Relaxed structures from a DFT study of one Co atom on free-standing monolayer 1H-MoTe2 with O in place of one Te of the upper face

They can include metastable forms and reference structures, such as a clean host or a free molecule. Learned potentials proposed many of the starting structures, and made any amorphous part.

A slab (CoMo21OTe41, net moment 3 μB), relaxed in r2SCAN+rVV10:
64
Lattice="15.928 3.0653 0 -10.6187 12.2614 0 0 0 18" pbc="T T F"
Te 0 0.048 6.75
Te -1.787 3.062 7.076
Te 1.781 3.057 7.077
Te 5.32 3.065 7.106
Te 8.867 3.07 7.127
Te 12.414 3.079 7.081
Te -3.553 6.131 7.123
Te -0.004 6.136 7.086
Te 3.538 6.117 7.13
Te 7.082 6.123 7.142
Te 10.613 6.132 7.108
Te -5.322 9.193 7.095
Te -1.766 9.199 7.12
Te 1.781 9.187 7.117
Te 5.308 9.154 7.11
Te 8.832 9.19 7.129
Te 3.581 12.236 7.122
Te 7.027 12.236 7.124
Te -7.104 12.272 7.078
Te -3.552 12.266 7.116
Te 0.005 12.262 7.093
Mo 5.303 13.593 8.749
Mo 1.607 0.95 8.788
Mo 14.324 4.02 8.787
Mo 5.273 1.035 8.898
Mo -0.004 4.073 8.859
Mo 3.539 4.052 8.902
Mo 7.082 4.071 8.923
Mo 10.664 4.102 8.906
Mo -1.763 7.139 8.903
Mo 1.749 7.136 8.91
Mo 5.302 7.138 8.936
Mo 8.866 7.148 8.927
Mo 12.384 7.129 8.9
Mo -5.327 7.166 8.915
Mo -7.09 10.238 8.874
Mo -3.557 10.215 8.901
Mo 0.016 10.233 8.907
Mo 3.576 10.151 8.913
Mo 7.032 10.156 8.919
Mo -1.76 13.277 8.905
Mo 1.774 13.304 8.874
O 0.001 0.095 9.845
Te -1.723 2.973 10.64
Te 1.716 2.965 10.641
Te 12.528 3.084 10.648
Te -7.208 12.28 10.647
Te 5.299 3.049 10.714
Te 8.888 3.06 10.698
Te -3.54 6.119 10.694
Te -0.01 6.089 10.695
Te 3.513 6.092 10.705
Te 7.088 6.114 10.718
Te 10.641 6.123 10.721
Te -5.334 9.219 10.696
Te -1.769 9.197 10.689
Te 1.771 9.186 10.707
Te 8.84 9.201 10.72
Te -3.563 12.266 10.688
Te 0.019 12.28 10.695
Te 3.537 12.306 10.697
Te 7.064 12.32 10.694
Te 5.301 9.163 10.752
Co 5.286 14.081 11.25

A slab (CoMo21OTe41, net moment 3 μB), relaxed in r2SCAN+rVV10:
64
Lattice="15.928 3.0653 0 -10.6187 12.2614 0 0 0 18" pbc="T T F"
Te 15.919 3.066 7
Te -1.773 3.17 7.146
Te 7.164 12.206 7.147
Te 0.028 6.169 7.243
Te -5.272 9.202 7.243
Te 1.775 3.033 7.261
Te 5.309 3.066 7.273
Te 8.868 3.058 7.319
Te -3.532 6.138 7.276
Te 3.549 6.134 7.291
Te 7.093 6.115 7.296
Te 10.627 6.124 7.268
Te -1.752 9.21 7.291
Te 1.783 9.233 7.303
Te 5.312 9.194 7.273
Te 8.856 9.191 7.281
Te -7.11 12.281 7.259
Te -3.547 12.277 7.298
Te -0.031 12.254 7.261
Te 12.438 3.076 7.427
Te 3.574 12.307 7.425
Mo 1.604 0.926 8.987
Mo -0.015 4.115 9.019
Mo 14.35 4.31 8.985
Mo -7.071 10.192 9.021
Mo 5.597 13.345 8.984
Mo 5.273 1.034 9.07
Mo -3.514 4.067 9.056
Mo 3.537 4.068 9.066
Mo 7.068 4.066 9.092
Mo 10.601 4.147 9.11
Mo -1.745 7.147 9.062
Mo -5.302 7.174 9.06
Mo 1.769 7.167 9.075
Mo 5.331 7.157 9.082
Mo 8.874 7.153 9.079
Mo -3.544 10.22 9.074
Mo -0.007 10.249 9.106
Mo 3.582 10.176 9.103
Mo 7.074 10.251 9.058
Mo -1.765 13.257 9.112
Mo 1.593 13.186 9.182
Co 3.653 14.372 9.646
O 0.037 0.028 9.963
Te 1.712 2.972 10.803
Te -3.531 6.13 10.843
Te -7.201 12.256 10.81
Te -1.711 3.117 10.889
Te 5.281 3.054 10.882
Te 8.845 3.063 10.893
Te 12.399 3.158 10.927
Te 0.018 6.123 10.858
Te 3.537 6.115 10.86
Te 7.095 6.124 10.873
Te 10.64 6.173 10.894
Te -5.315 9.209 10.858
Te -1.781 9.179 10.869
Te 1.776 9.197 10.887
Te 5.35 9.186 10.888
Te 8.853 9.218 10.85
Te 3.623 12.226 10.924
Te -3.592 12.259 10.875
Te 7.143 12.289 10.891
Te -0.098 12.21 11

A slab (CoMo21OTe41, net moment 3 μB), relaxed in r2SCAN+rVV10:
64
Lattice="15.928 3.0653 0 -10.6187 12.2614 0 0 0 18" pbc="T T F"
Te -0.003 0.002 6.556
Te -7.096 12.28 6.849
Te -1.776 3.028 6.879
Te 1.784 3.042 6.855
Te 5.326 3.074 6.885
Te 8.864 3.065 6.923
Te -3.546 6.109 6.901
Te 0.007 6.136 6.869
Te 3.535 6.129 6.909
Te 7.082 6.123 6.917
Te 10.605 6.129 6.9
Te -5.305 9.192 6.869
Te -1.763 9.197 6.913
Te 1.776 9.207 6.919
Te 5.299 9.19 6.901
Te 8.828 9.212 6.907
Te -3.54 12.268 6.912
Te 7.035 12.279 6.881
Te 12.411 3.05 6.984
Te 0.019 12.277 6.96
Te 3.529 12.293 6.981
Mo 1.605 0.923 8.568
Mo 14.394 4.002 8.614
Mo 0.012 4.076 8.642
Mo -7.085 10.232 8.641
Mo 5.343 13.535 8.615
Mo 5.269 1.04 8.674
Mo 3.541 4.055 8.677
Mo 7.084 4.073 8.714
Mo 10.601 4.122 8.72
Mo -1.765 7.122 8.683
Mo 1.755 7.15 8.701
Mo 5.31 7.147 8.703
Mo 12.385 7.116 8.69
Mo -5.318 7.164 8.688
Mo 8.847 7.17 8.703
Mo -3.56 10.21 8.693
Mo 0.01 10.203 8.723
Mo 3.557 10.186 8.716
Mo 7.043 10.243 8.694
Mo -1.785 13.299 8.726
Mo 1.75 13.276 8.792
O 0.042 0.027 9.558
Te -1.693 2.999 10.443
Te 1.729 2.953 10.42
Te -7.201 12.278 10.423
Te 7.051 12.371 10.442
Te 5.291 3.053 10.494
Te 8.863 3.072 10.526
Te 12.521 3.238 10.518
Te -3.542 6.107 10.476
Te 0 6.089 10.478
Te 3.525 6.097 10.481
Te 7.081 6.129 10.5
Te 10.611 6.162 10.511
Te -5.344 9.211 10.477
Te -1.794 9.156 10.482
Te 1.782 9.191 10.517
Te 5.322 9.179 10.511
Te 8.829 9.234 10.487
Te -3.605 12.262 10.481
Te 3.747 12.291 10.519
Te -0.141 12.183 10.609
Co 1.77 13.289 11.444

A slab (CoMo21OTe41, net moment 1 μB), relaxed in r2SCAN+rVV10:
64
Lattice="15.928 3.0653 0 -10.6187 12.2614 0 0 0 18" pbc="T T F"
Te 15.92 3.072 6.779
Te -1.81 3.034 7.09
Te 1.768 3.051 7.058
Te 5.312 3.062 7.098
Te 8.862 3.066 7.13
Te 12.403 3.06 7.114
Te -3.56 6.127 7.115
Te -0.018 6.127 7.085
Te 3.528 6.116 7.109
Te 7.071 6.122 7.125
Te 10.597 6.142 7.104
Te -5.334 9.19 7.098
Te -1.784 9.196 7.122
Te 1.766 9.198 7.116
Te 5.307 9.169 7.095
Te 8.824 9.199 7.123
Te -7.095 12.266 7.061
Te -3.552 12.26 7.118
Te -0.009 12.262 7.115
Te 3.536 12.272 7.121
Te 7.006 12.255 7.113
Mo 1.629 0.945 8.77
Mo 14.332 3.988 8.803
Mo 5.27 13.526 8.811
Mo 5.27 1.028 8.891
Mo 3.525 4.049 8.886
Mo -0.012 4.057 8.855
Mo 7.07 4.074 8.913
Mo 10.651 4.118 8.889
Mo -1.777 7.135 8.902
Mo 1.75 7.134 8.896
Mo 5.29 7.141 8.913
Mo 12.361 7.137 8.902
Mo -5.331 7.16 8.911
Mo 8.84 7.155 8.918
Mo -7.121 10.232 8.867
Mo -3.574 10.213 8.907
Mo -0.009 10.23 8.915
Mo 3.573 10.203 8.88
Mo 7.032 10.2 8.91
Mo -1.773 13.272 8.918
Mo 1.753 13.277 8.924
O 0.045 0.064 9.791
Te -1.737 2.967 10.641
Te 1.712 2.955 10.631
Te -7.208 12.276 10.638
Te 6.978 12.359 10.642
Te 5.287 3.05 10.702
Te 8.877 3.071 10.694
Te -3.55 6.117 10.698
Te -0.011 6.084 10.682
Te 3.509 6.092 10.69
Te 7.067 6.12 10.708
Te 10.615 6.134 10.72
Te -5.367 9.215 10.693
Te -1.789 9.186 10.696
Te 1.778 9.192 10.683
Te 5.292 9.178 10.721
Te 8.822 9.213 10.71
Te -3.581 12.263 10.696
Te -0.016 12.258 10.725
Te 12.488 3.06 10.755
Te 3.521 12.281 10.767
Co 4.352 14.625 11.221

A slab (CoMo21OTe41, net moment 1 μB), relaxed in r2SCAN+rVV10:
64
Lattice="15.928 3.0653 0 -10.6187 12.2614 0 0 0 18" pbc="T T F"
Co 3.351 14.197 6.301
Te 0.009 0.007 7.608
Te -1.771 3.049 8.033
Te 3.556 12.28 8.049
Te 7.057 12.271 8.036
Te 1.793 3.031 8.069
Te 5.322 3.074 8.09
Te 8.849 3.072 8.097
Te 12.414 3.079 8.051
Te -3.54 6.126 8.084
Te 0.007 6.128 8.063
Te 3.54 6.116 8.103
Te 7.077 6.13 8.109
Te 10.6 6.146 8.072
Te -5.306 9.2 8.06
Te -1.768 9.198 8.093
Te 1.771 9.19 8.089
Te 5.305 9.174 8.074
Te 8.836 9.21 8.092
Te -7.094 12.293 8.066
Te -3.544 12.272 8.098
Te -0.006 12.265 8.06
Mo 14.359 3.991 9.726
Mo 5.318 13.51 9.727
Mo 1.594 0.917 9.79
Mo 0.001 4.062 9.831
Mo -7.099 10.227 9.83
Mo 1.776 13.291 9.841
Mo 5.293 1.043 9.882
Mo 3.546 4.057 9.886
Mo 7.083 4.083 9.902
Mo 10.632 4.114 9.874
Mo -1.757 7.137 9.873
Mo 1.76 7.141 9.885
Mo 12.389 7.119 9.857
Mo -5.313 7.168 9.875
Mo 5.304 7.154 9.898
Mo 8.85 7.167 9.892
Mo -3.556 10.218 9.879
Mo 0.011 10.239 9.878
Mo 3.563 10.216 9.871
Mo 7.039 10.243 9.863
Mo -1.75 13.285 9.885
O 0.009 0.009 10.675
Te -1.719 2.943 11.597
Te 1.72 2.95 11.626
Te 12.529 3.092 11.596
Te -7.193 12.273 11.624
Te 3.625 12.369 11.596
Te 6.992 12.377 11.597
Te 5.305 3.057 11.699
Te 8.888 3.07 11.682
Te -3.534 6.108 11.657
Te -0.002 6.084 11.664
Te 3.523 6.106 11.683
Te 7.083 6.137 11.692
Te 10.633 6.136 11.681
Te -5.347 9.216 11.663
Te -1.768 9.194 11.662
Te 1.785 9.209 11.668
Te 5.304 9.214 11.686
Te 8.826 9.239 11.667
Te -3.552 12.266 11.672
Te 0.037 12.282 11.676

A slab (CoMo21OTe41, net moment 3 μB), relaxed in r2SCAN+rVV10:
64
Lattice="15.928 3.0653 0 -10.6187 12.2614 0 0 0 18" pbc="T T F"
Te 12.319 3.031 7.131
Te -6.934 12.217 7.053
Te 0.078 0.086 7.175
Te 5.339 3.083 7.202
Te 8.852 3.068 7.216
Te 1.814 3.178 7.158
Te 7.092 6.171 7.225
Te -1.765 9.146 7.244
Te 1.779 9.184 7.235
Te -3.487 12.228 7.181
Te -0.005 12.22 7.21
Te 3.542 12.283 7.241
Te -3.532 6.091 7.267
Te 0.003 6.093 7.275
Te 10.63 6.145 7.26
Te 3.565 6.164 7.252
Te -5.32 9.178 7.25
Te 5.322 9.24 7.254
Te 8.838 9.231 7.267
Te 7 12.342 7.262
Te -1.742 2.968 7.36
Mo 2.054 1.129 8.858
Mo 14.013 3.829 9.041
Mo 3.57 4.084 9.008
Mo 7.09 4.114 9.003
Mo 10.632 4.062 9.016
Mo 1.769 7.158 9.05
Mo 5.339 7.187 9.039
Mo 8.841 7.166 9.048
Mo -3.528 10.218 9.015
Mo 0.005 10.19 9.028
Mo 3.527 10.23 9.04
Mo -7.098 10.293 9.003
Mo -5.252 13.26 8.962
Mo -1.766 13.265 9
Mo 1.727 13.298 9.003
Mo 5.204 13.432 9.036
Mo 0.074 4.088 9.12
Mo -5.3 7.142 9.056
Mo -1.769 7.116 9.063
Mo 12.384 7.13 9.074
Mo 7.07 10.288 9.055
Co 0.234 1.425 10.078
O 4.804 15.104 10.161
Te 5.352 3.042 10.777
Te 8.839 3.055 10.793
Te 3.571 6.139 10.815
Te 7.083 6.135 10.836
Te 10.601 6.104 10.835
Te -5.333 9.227 10.801
Te -1.777 9.187 10.827
Te 1.772 9.202 10.843
Te 5.312 9.239 10.838
Te 8.833 9.228 10.844
Te -0.014 12.242 10.807
Te -7.031 12.305 10.786
Te -3.525 12.258 10.804
Te 3.501 12.301 10.826
Te 7.004 12.41 10.807
Te -1.778 2.938 10.855
Te 12.291 2.985 10.898
Te 1.879 3.123 10.947
Te -3.541 6.11 10.867
Te 0.011 6.144 10.877

A slab (CoMo21OTe41, net moment 3 μB), relaxed in r2SCAN+rVV10:
64
Lattice="15.928 3.0653 0 -10.6187 12.2614 0 0 0 18" pbc="T T F"
Te 12.235 3.028 7.056
Te -7.011 12.225 7.133
Te 5.262 3.057 7.247
Te 8.771 3.057 7.187
Te -1.814 3.177 7.156
Te 15.846 3.151 7.175
Te -3.543 6.148 7.239
Te 7.02 6.138 7.238
Te 10.569 6.151 7.207
Te -5.284 9.18 7.212
Te -1.74 9.179 7.24
Te 8.822 9.213 7.216
Te -3.527 12.243 7.226
Te 0.023 12.25 7.243
Te 7.074 12.289 7.241
Te 0.009 6.106 7.283
Te 3.506 6.102 7.273
Te 1.794 9.201 7.276
Te 5.285 9.216 7.262
Te 3.618 12.334 7.263
Te 1.732 2.968 7.361
Mo 13.872 4.196 8.858
Mo 1.912 0.765 9.045
Mo 7.048 4.076 9.024
Mo 10.55 4.069 8.963
Mo -5.329 7.149 9.019
Mo 12.356 7.148 9.004
Mo 8.804 7.17 9.01
Mo -7.031 10.235 9.005
Mo -3.519 10.197 9.022
Mo 0.01 10.214 9.048
Mo 7.08 10.233 9.034
Mo -5.32 13.247 9.018
Mo -1.771 13.298 9.007
Mo 1.79 13.36 9.001
Mo 5.411 13.433 9.035
Mo -0.076 4.093 9.122
Mo 3.53 4.062 9.076
Mo 1.767 7.147 9.078
Mo -1.762 7.152 9.053
Mo 5.27 7.16 9.054
Mo 3.549 10.278 9.059
Co -0.237 1.422 10.079
O -10.116 12.037 10.162
Te 5.313 3.028 10.834
Te 8.827 3.067 10.81
Te 12.334 3.113 10.784
Te -3.568 6.127 10.814
Te 7.055 6.129 10.82
Te 10.563 6.112 10.774
Te -5.294 9.182 10.814
Te -1.762 9.201 10.844
Te 5.306 9.227 10.839
Te 8.835 9.199 10.825
Te -3.515 12.253 10.804
Te 0.027 12.297 10.797
Te 7.115 12.3 10.824
Te 3.613 12.408 10.806
Te 1.771 2.94 10.857
Te -1.883 3.122 10.944
Te -0.007 6.149 10.885
Te 3.528 6.115 10.87
Te 1.788 9.231 10.854
Te -6.983 12.18 10.899

A slab (CoMo21OTe41, net moment 3 μB), relaxed in r2SCAN+rVV10:
64
Lattice="15.928 3.0653 0 -10.6187 12.2614 0 0 0 18" pbc="T T F"
Te 5.326 15.198 6.942
Te 1.856 3.422 7.038
Te -0.024 6.347 7.215
Te 12.355 3.029 7.283
Te -1.81 3.067 7.267
Te 5.343 3.053 7.331
Te 3.557 6.234 7.34
Te -7.075 12.207 7.342
Te 3.527 12.227 7.313
Te 8.865 3.07 7.391
Te -3.542 6.145 7.371
Te 7.081 6.127 7.403
Te 10.607 6.121 7.364
Te -5.306 9.172 7.375
Te -1.799 9.25 7.387
Te 5.327 9.205 7.377
Te 8.855 9.181 7.404
Te 1.772 9.264 7.368
Te 7.092 12.229 7.393
Te -3.564 12.268 7.409
Te -0.021 12.271 7.36
Co 0.285 2.011 8.281
Mo 14.223 3.839 9.017
Mo 0.021 4.363 8.972
Mo 5.244 13.381 9.048
Mo 3.601 4.13 9.063
Mo 12.384 7.137 9.133
Mo 1.729 7.203 9.128
Mo 1.784 13.289 9.13
Mo 1.648 0.511 9.17
Mo 5.237 1.04 9.161
Mo 7.076 4.064 9.177
Mo 10.683 4.083 9.162
Mo -5.299 7.148 9.188
Mo 8.867 7.13 9.191
Mo -1.752 7.178 9.152
Mo 5.303 7.181 9.181
Mo -7.041 10.2 9.188
Mo -3.579 10.214 9.195
Mo 3.563 10.239 9.168
Mo 7.07 10.197 9.192
Mo -0.004 10.254 9.172
Mo -1.76 13.293 9.181
O 5.244 15.128 10.033
Te 1.698 2.925 10.61
Te -1.646 2.966 10.744
Te -3.501 6.094 10.947
Te 3.496 6.116 10.915
Te 3.581 12.328 10.934
Te 6.991 12.327 10.911
Te 5.251 3.08 10.952
Te 8.885 3.079 10.963
Te 12.504 3.054 10.956
Te 7.073 6.118 10.972
Te 10.674 6.116 10.969
Te 0.004 6.164 10.965
Te -5.313 9.166 11.01
Te -1.774 9.213 10.965
Te 1.777 9.224 10.954
Te 5.301 9.202 10.993
Te 8.855 9.187 10.985
Te -3.58 12.291 10.954
Te 0.025 12.29 10.966
Te -7.102 12.205 11.058

A slab (CoMo21OTe41, net moment 3 μB), relaxed in r2SCAN+rVV10:
64
Lattice="15.928 3.0653 0 -10.6187 12.2614 0 0 0 18" pbc="T T F"
Te 5.301 15.198 6.943
Te -1.852 3.422 7.034
Te 0.021 6.349 7.209
Te 12.388 3.019 7.338
Te 1.807 3.07 7.267
Te 10.586 6.109 7.326
Te -3.558 6.229 7.328
Te -7.05 12.228 7.289
Te 7.09 12.208 7.323
Te 5.318 3.059 7.36
Te 8.866 3.058 7.407
Te 7.068 6.116 7.39
Te 3.538 6.152 7.371
Te -5.316 9.205 7.36
Te 1.783 9.249 7.386
Te 5.309 9.183 7.374
Te 8.848 9.175 7.392
Te -1.79 9.269 7.376
Te 3.53 12.245 7.381
Te -3.557 12.286 7.4
Te -0.017 12.262 7.37
Co -0.289 2.011 8.282
Mo 1.704 0.78 9.018
Mo -0.021 4.368 8.971
Mo 5.368 13.381 9.049
Mo 3.545 4.077 9.131
Mo -1.736 7.193 9.124
Mo 12.326 7.196 9.056
Mo -7.102 10.222 9.134
Mo 5.241 1.028 9.165
Mo 14.28 3.577 9.17
Mo 7.066 4.071 9.182
Mo 10.689 4.096 9.158
Mo 8.857 7.117 9.173
Mo -5.31 7.177 9.164
Mo 1.746 7.182 9.153
Mo 5.303 7.156 9.18
Mo -3.579 10.237 9.18
Mo -0.005 10.246 9.183
Mo 3.571 10.217 9.182
Mo 7.064 10.208 9.168
Mo -1.761 13.271 9.194
Mo 1.729 13.273 9.182
O 5.379 15.131 10.03
Te -1.698 2.929 10.604
Te 1.646 2.972 10.743
Te -3.509 6.117 10.908
Te 3.505 6.103 10.942
Te 10.682 6.141 10.946
Te 3.625 12.334 10.913
Te 7.032 12.311 10.928
Te 5.26 3.061 10.967
Te 8.885 3.082 10.956
Te 7.076 6.118 10.975
Te -0.007 6.165 10.966
Te -5.353 9.208 10.966
Te -1.791 9.207 10.956
Te 1.78 9.214 10.969
Te 5.317 9.189 10.988
Te 8.85 9.191 10.955
Te -7.197 12.252 10.957
Te -3.588 12.284 10.968
Te -0.006 12.253 11.008
Te 12.412 3.011 11.057

A slab (CoMo21OTe41, net moment 3 μB), relaxed in r2SCAN+rVV10:
64
Lattice="15.928 3.0653 0 -10.6187 12.2614 0 0 0 18" pbc="T T F"
Te -1.781 3.459 6.788
Te 1.801 3.012 7.231
Te 15.85 3.122 7.158
Te -3.57 6.214 7.237
Te 0.057 6.249 7.223
Te 7.124 12.242 7.204
Te 5.295 3.08 7.293
Te 8.831 3.063 7.343
Te 10.564 6.101 7.256
Te 3.545 6.172 7.299
Te 7.057 6.152 7.317
Te -5.29 9.221 7.267
Te 5.279 9.25 7.339
Te 8.829 9.217 7.284
Te -1.748 9.263 7.28
Te 1.804 9.288 7.34
Te -7.092 12.255 7.271
Te -3.55 12.289 7.314
Te -0.002 12.308 7.327
Te 12.435 3.16 7.522
Te 3.554 12.389 7.48
Co 14.265 4.707 8.369
Mo -3.493 4.049 8.911
Mo -0.055 4.085 8.879
Mo 1.684 0.915 9.026
Mo -1.755 7.183 9.024
Mo 5.261 1.03 9.088
Mo 3.505 4.1 9.064
Mo 7.044 4.095 9.109
Mo -5.326 7.179 9.066
Mo 1.785 7.199 9.093
Mo 5.304 7.184 9.117
Mo 8.859 7.185 9.08
Mo -7.076 10.202 9.064
Mo -3.541 10.229 9.087
Mo -0.006 10.256 9.123
Mo 7.083 10.268 9.095
Mo -1.794 13.274 9.143
Mo 5.594 13.373 9.084
Mo 10.532 4.138 9.169
Mo 3.556 10.27 9.167
Mo 1.606 13.319 9.242
Mo 14.379 2.999 9.754
O -10.281 12.041 10.222
Te -1.732 2.797 10.591
Te 1.66 3 10.762
Te -3.506 6.068 10.769
Te -0.019 6.062 10.782
Te 5.241 3.076 10.882
Te 8.758 3.068 10.935
Te 3.517 6.131 10.889
Te 7.089 6.158 10.891
Te 10.674 6.205 10.853
Te -5.302 9.199 10.877
Te -1.782 9.171 10.875
Te 1.768 9.225 10.925
Te 5.329 9.233 10.924
Te 8.858 9.22 10.88
Te -7.152 12.254 10.861
Te -3.602 12.258 10.898
Te 3.654 12.448 10.877
Te -0.095 12.215 11.005
Te 7.162 12.273 10.954
Te 12.12 3.003 11.212

A slab (CoMo21OTe41, net moment 3 μB), relaxed in r2SCAN+rVV10:
64
Lattice="15.928 3.0653 0 -10.6187 12.2614 0 0 0 18" pbc="T T F"
Te 15.863 3.059 6.964
Te -5.155 9.115 7.244
Te 7.022 12.14 7.234
Te 1.766 3.131 7.324
Te 3.405 12.207 7.263
Te -6.94 12.331 7.255
Te -1.771 3.064 7.366
Te 5.324 3.12 7.396
Te 8.839 3.084 7.423
Te 12.381 3.088 7.388
Te -3.507 6.102 7.405
Te 0.007 6.141 7.393
Te 3.537 6.122 7.441
Te 10.615 6.135 7.396
Te 7.08 6.154 7.441
Te -1.725 9.189 7.399
Te 1.771 9.188 7.427
Te 5.279 9.169 7.381
Te 8.877 9.18 7.38
Te -3.512 12.262 7.396
Te -0.038 12.265 7.373
Co -8.828 11.25 8.428
Mo -6.832 10.131 9.029
Mo 5.02 13.404 8.998
Mo 1.542 1.148 9.089
Mo 14.333 4.015 9.068
Mo 7.064 10.179 9.138
Mo 5.341 1.085 9.164
Mo 3.516 4.04 9.208
Mo 0.009 4.088 9.176
Mo 7.068 4.105 9.225
Mo 10.621 4.115 9.197
Mo -1.747 7.147 9.199
Mo 1.759 7.139 9.219
Mo 12.392 7.118 9.191
Mo -5.287 7.178 9.165
Mo 5.295 7.178 9.224
Mo 8.879 7.174 9.211
Mo -3.534 10.183 9.168
Mo 0.006 10.25 9.202
Mo 3.562 10.275 9.178
Mo -1.763 13.284 9.201
Mo 1.75 13.256 9.152
O 15.835 3.105 9.986
Te 7.01 12.435 10.683
Te -7.186 12.273 10.785
Te -1.726 2.953 10.94
Te 12.511 3.085 10.91
Te 1.704 3.024 11.036
Te 5.298 3.054 11.017
Te 8.868 3.072 11.001
Te -3.534 6.114 10.973
Te -0.009 6.109 11.007
Te 3.53 6.105 11.005
Te 10.636 6.134 11.013
Te 7.088 6.16 11.009
Te -5.281 9.19 11.007
Te -1.759 9.202 10.986
Te 1.795 9.225 10.98
Te 5.319 9.255 10.995
Te 8.846 9.255 10.97
Te -3.564 12.252 10.966
Te 0.007 12.29 11.001
Te 3.537 12.347 10.993

A slab (CoMo21OTe41, net moment 3 μB), relaxed in r2SCAN+rVV10:
64
Lattice="15.928 3.0653 0 -10.6187 12.2614 0 0 0 18" pbc="T T F"
Co 5.293 13.26 6.59
Te -0.011 0.267 7.248
Te 12.388 3.101 7.715
Te 3.423 12.142 7.701
Te 7.165 12.147 7.706
Te -7.095 12.299 7.714
Te -1.819 3.103 7.753
Te 1.795 3.098 7.756
Te 5.319 3.075 7.793
Te 8.849 3.063 7.814
Te -3.559 6.135 7.811
Te -0.02 6.131 7.773
Te 3.526 6.115 7.821
Te 7.078 6.111 7.835
Te 10.601 6.133 7.787
Te 1.742 9.143 7.784
Te 5.299 9.123 7.756
Te 8.853 9.148 7.794
Te -5.285 9.19 7.758
Te -1.773 9.191 7.81
Te -3.559 12.261 7.801
Te -0.051 12.254 7.757
Mo 5.289 13.622 9.29
Mo 1.587 0.942 9.41
Mo 14.321 4.012 9.409
Mo -0.015 4.072 9.54
Mo -7.082 10.258 9.494
Mo 1.748 13.321 9.494
Mo 5.264 1.037 9.568
Mo 3.544 4.056 9.595
Mo 7.076 4.064 9.616
Mo 10.657 4.102 9.572
Mo -1.77 7.135 9.598
Mo 1.73 7.125 9.603
Mo 5.293 7.141 9.612
Mo 8.865 7.137 9.616
Mo 12.359 7.134 9.589
Mo -5.343 7.17 9.588
Mo 3.557 10.118 9.559
Mo 7.034 10.124 9.565
Mo -3.564 10.213 9.59
Mo 0.015 10.232 9.582
Mo -1.773 13.27 9.593
O -0.012 0.039 10.334
Te 3.661 12.369 11.168
Te 6.926 12.379 11.167
Te -1.734 2.943 11.305
Te 1.704 2.934 11.306
Te 12.54 3.076 11.286
Te -7.241 12.275 11.285
Te 5.293 3.037 11.405
Te 8.893 3.056 11.383
Te -3.561 6.124 11.38
Te -0.022 6.074 11.39
Te 3.508 6.094 11.396
Te 7.075 6.115 11.405
Te 10.633 6.108 11.41
Te -5.383 9.231 11.362
Te -1.771 9.202 11.374
Te 1.773 9.194 11.386
Te 5.294 9.186 11.407
Te 8.82 9.21 11.394
Te -3.58 12.265 11.375
Te 0.05 12.289 11.361

A slab (CoMo21OTe41, net moment 3 μB), relaxed in r2SCAN+rVV10:
64
Lattice="15.928 3.0653 0 -10.6187 12.2614 0 0 0 18" pbc="T T F"
Te 0.002 0.011 6.999
Te 12.295 3.023 7.146
Te -6.99 12.215 7.146
Te -5.294 9.156 7.243
Te -0.018 12.231 7.243
Te 5.295 3.066 7.268
Te 8.837 3.066 7.281
Te -3.518 6.105 7.303
Te 3.519 6.122 7.319
Te 7.055 6.13 7.296
Te 10.612 6.134 7.273
Te 0.005 6.165 7.262
Te -1.771 9.178 7.291
Te 1.783 9.199 7.298
Te 5.305 9.199 7.273
Te 8.843 9.19 7.291
Te -3.541 12.255 7.275
Te 3.568 12.282 7.259
Te 7.044 12.276 7.261
Te -1.751 3.017 7.426
Te 1.749 3.02 7.427
Mo 1.863 0.747 8.985
Mo 14.065 3.811 8.983
Mo -7.053 10.22 9.019
Mo 1.74 13.293 9.021
Mo 5.305 13.478 8.986
Mo 3.596 4.077 9.11
Mo 7.063 4.069 9.078
Mo 10.647 4.08 9.057
Mo -5.3 7.149 9.075
Mo -1.744 7.147 9.106
Mo 8.838 7.134 9.082
Mo 12.326 7.142 9.103
Mo 1.741 7.166 9.112
Mo 5.292 7.176 9.092
Mo -3.561 10.204 9.062
Mo 0 10.225 9.074
Mo 3.564 10.247 9.07
Mo 7.059 10.233 9.066
Mo -5.343 13.275 9.056
Mo -1.76 13.269 9.059
Mo 0 4.293 9.183
Co -0.002 1.915 9.647
O 5.309 15.282 9.964
Te 8.862 3.055 10.85
Te -3.549 12.258 10.844
Te 3.592 12.373 10.81
Te 7.023 12.361 10.804
Te -1.845 3.016 10.923
Te 1.84 3.013 10.927
Te 5.331 3.03 10.894
Te 12.377 3.001 10.89
Te -3.546 6.13 10.888
Te 3.535 6.139 10.893
Te 7.061 6.124 10.874
Te 10.586 6.104 10.889
Te -5.329 9.188 10.858
Te -1.784 9.219 10.869
Te 1.79 9.247 10.876
Te 5.31 9.23 10.882
Te 8.833 9.21 10.86
Te -7.068 12.189 10.889
Te 0.01 12.264 10.858
Te 0.001 6.246 11.001
